Relaxed structures: P-62m Pd2Si(11-21) on F-43m AlSb(110)

2 cells of Pd2Si(11-21) on 4 of AlSb(110), with [1-213] along [1-1-2]; the film is strained by +2.8% and −1.8% in the plane and −0.3% along its normal. The learned potential PET-MAD placed the film on the substrate, for up to three pairs of terminations. DFT then relaxed up to 6 Å on each side of the interface, with the rest of the substrate held and the rest of the film rigid, and the same atoms of each slab alone.

The strained slab of P-62m Pd2Si(11-21) alone (60 Pd and 30 Si atoms), relaxed in r2SCAN+rVV10:
90
Lattice="4.3594 6.1652 0 -13.0783 6.1652 0 0 0 24" pbc="T T F"
Pd -1.181 2.489 6.905
Si -0.208 4.778 6.895
Pd -7.72 5.572 6.904
Si 3.524 5.967 6.893
Pd -1.275 7.434 6.946
Si -6.747 7.861 6.895
Si -3.015 9.05 6.892
Pd -7.814 10.517 6.946
Pd 2.076 3.881 7.175
Pd -5.374 4.163 7.164
Pd -4.462 6.964 7.175
Pd -11.913 7.245 7.164
Pd -2.546 4.909 7.309
Pd -9.085 7.991 7.309
Si -3.565 2.736 7.426
Si -10.104 5.818 7.426
Pd 1.347 6.547 7.636
Pd -5.192 9.63 7.636
Si 0.377 2.868 8.77
Si -6.162 5.951 8.77
Si -2.565 6.774 8.873
Si -9.104 9.857 8.873
Pd -0.594 0.508 9.253
Pd -7.133 3.59 9.253
Pd -0.613 5.303 9.295
Pd -7.152 8.386 9.295
Pd -2.041 2.872 9.522
Pd -8.58 5.954 9.522
Pd -0.473 8.139 9.495
Pd -7.012 11.222 9.495
Pd -4.194 4.746 9.638
Pd -10.733 7.829 9.638
Pd 1.974 4.433 9.958
Pd -4.565 7.516 9.958
Si 1.413 6.784 10.098
Si -5.126 9.867 10.098
Si -5.518 3.377 11.325
Si -1.883 4.404 11.338
Si -12.057 6.46 11.325
Si -8.422 7.486 11.338
Pd 0.096 2.742 11.418
Pd -6.444 5.825 11.418
Pd -2.234 6.963 11.395
Pd -8.773 10.045 11.395
Pd -3.351 2.204 11.945
Pd -9.89 5.286 11.945
Pd 0.161 5.604 11.893
Pd 3.054 6.421 11.903
Pd -6.378 8.687 11.893
Pd -3.485 9.504 11.903
Pd -3.945 4.904 12.409
Pd -10.484 7.986 12.409
Si 2.046 4.213 12.455
Si -4.493 7.295 12.455
Si -1.247 1.981 13.579
Si -7.786 5.063 13.579
Si -0.549 7.136 13.584
Si -7.088 10.218 13.584
Pd -1.554 4.573 13.842
Pd -8.093 7.656 13.842
Pd -5.874 3.384 13.904
Pd -12.413 6.467 13.904
Pd 0.785 3.144 14.231
Pd -5.754 6.226 14.231
Pd -2.85 7.072 14.215
Pd -9.389 10.154 14.215
Pd 1.554 5.88 14.304
Pd -4.985 8.963 14.304
Pd -3.305 2.468 14.655
Pd -9.844 5.551 14.655
Si -3.854 4.836 14.879
Si -10.393 7.919 14.879
Pd -0.905 1.881 16.053
Si 0.134 4.491 16.132
Pd -7.444 4.963 16.053
Si 3.827 5.48 16.131
Pd -0.748 6.914 16.067
Si -6.405 7.574 16.132
Si -2.713 8.562 16.131
Pd -7.288 9.996 16.067
Pd 2.337 3.414 16.562
Pd -5.027 3.598 16.625
Pd -2.2 4.374 16.602
Pd -4.202 6.497 16.562
Pd -11.567 6.68 16.625
Pd -8.739 7.456 16.602
Si -3.165 2.176 17.045
Si -9.704 5.258 17.045
Pd 1.726 6.066 17.067
Pd -4.814 9.149 17.067
